Relaxed surfaces of PbCdTe2 (R-3m)

Miller indices refer to the conventional cell with roughly a = 4.4 Å, c = 21.5 Å. A slab's termination, or an adsorbate's site, needn't be the most stable one. Unless it was free, the lattice is the bulk crystal's, which may come from another functional.

A (10-14) slab (5 Cd, 5 Pb and 10 Te atoms), relaxed in r2SCAN+rVV10:
20
Lattice="4.4327 0 0 0 8.859 0 0 0 27.1347" pbc="T T F"
Te 0 4.628 7.141
Pb 2.216 2.181 7.314
Te 0 8.682 7.339
Cd 2.216 6.599 7.541
Pb 0 4.437 10.304
Cd 0 8.85 10.305
Te 2.216 2.09 10.356
Te 2.216 6.759 10.443
Te 0 0.174 13.411
Cd 2.216 2.212 13.567
Pb 2.216 6.641 13.567
Te 0 4.249 13.724
Te 2.216 6.523 16.691
Te 2.216 2.333 16.779
Cd 0 4.432 16.83
Pb 0 8.845 16.83
Cd 2.216 6.683 19.594
Pb 2.216 2.242 19.821
Te 0 4.599 19.796
Te 0 8.654 19.994

A (0001) slab (4 Cd, 4 Pb and 8 Te atoms), relaxed in r2SCAN+rVV10:
16
Lattice="4.4327 0 0 0 7.6777 0 0 0 28.8814" pbc="T T F"
Cd 0 7.633 8.376
Te 2.216 6.009 8.594
Te 0 2.66 8.758
Pb 2.216 1.476 10.629
Pb 0 5.06 10.959
Te 0 7.643 12.745
Te 2.216 3.758 12.814
Cd 2.216 6.519 14.31
Cd 0 2.438 14.572
Te 2.216 1.314 16.136
Te 0 5.199 16.068
Pb 2.216 3.897 17.922
Pb 0 7.481 18.252
Te 2.216 6.297 20.123
Te 0 2.948 20.287
Cd 2.216 1.324 20.505

A (10-17) slab (12 Cd, 12 Pb and 24 Te atoms), relaxed in r2SCAN+rVV10 with the first 20 atoms held:
48
Lattice="8.8655 0 0 -2.2164 11.5116 0 0 0 28.8876" pbc="T T F"
Te 0 9.282 12.033
Te 4.433 9.282 12.033
Cd 2.216 7.249 12.513
Cd 6.649 7.249 12.513
Te 0 5.217 12.994
Te 4.433 5.217 12.994
Pb 2.216 2.987 13.719
Pb 6.649 2.987 13.719
Te 0 0.757 14.444
Te 4.433 0.757 14.444
Cd 0 10.236 14.924
Cd 4.433 10.236 14.924
Te 2.216 8.204 15.405
Te 6.649 8.204 15.405
Pb 0 5.974 16.13
Pb 4.433 5.974 16.13
Te 2.216 3.744 16.855
Te 6.649 3.744 16.855
Cd 0 1.712 17.336
Cd 4.433 1.712 17.336
Te 0.006 3.098 7.12
Cd 1.983 1.236 7.924
Cd 6.904 1.233 7.929
Te 2.23 11.278 7.858
Te 6.677 10.553 8.163
Pb -0.034 8.478 9.047
Pb 4.446 8.505 9.042
Te 2.262 6.231 9.636
Te 6.633 6.393 9.604
Cd 0.022 4.286 9.773
Cd 4.382 4.319 10.292
Te 6.586 2.375 10.612
Te 2.226 2.258 10.666
Pb 4.441 0.074 11.095
Pb -2.205 11.473 11.234
Te -0.046 11.134 17.908
Te 4.428 11.236 17.863
Pb 6.636 8.865 18.425
Pb 2.259 8.941 18.784
Te -0.052 6.858 19.278
Te 4.438 6.494 19.372
Cd 2.088 4.765 19.55
Cd 6.781 4.709 19.571
Te 4.427 2.501 20.225
Te 0.039 2.892 20.263
Pb 2.385 0.379 20.891
Pb 6.518 0.409 20.862
Te 2.264 9.843 21.667

A (10-11) slab (8 Cd, 8 Pb and 16 Te atoms), relaxed in r2SCAN+rVV10 with the first 14 atoms held:
32
Lattice="7.6702 0 0 2.5617 8.4873 0 0 0 29.5405" pbc="T T F"
Pb 1.281 1.929 11.908
Pb 2.562 6.172 11.908
Te 3.987 3.427 12.825
Te 5.268 7.67 12.825
Cd 5.116 0.771 13.798
Cd 6.397 5.015 13.798
Te 7.526 2.359 14.77
Te 8.807 6.602 14.77
Pb 2.562 3.857 15.688
Pb 3.843 8.101 15.688
Te 3.987 1.112 16.606
Te 5.268 5.355 16.606
Cd 6.397 2.699 17.578
Cd 7.678 6.943 17.578
Te 7.523 7.028 7.276
Pb 8.875 4.451 8.137
Pb 10.038 8.352 8.172
Te 3.806 5.775 8.983
Te 2.773 1.589 9.129
Cd 6.357 7.446 9.883
Cd 4.941 3.093 10.144
Te 7.391 4.622 10.814
Te 6.334 0.409 10.966
Te 7.584 0.044 18.427
Te 1.318 4.23 18.512
Pb 3.892 5.808 19.32
Pb 2.45 1.491 19.744
Te 5.123 3.101 20.22
Te 6.95 7.152 20.608
Cd 6.428 0.637 21.08
Cd 7.555 4.384 21.115
Te 0.844 2.041 22.368
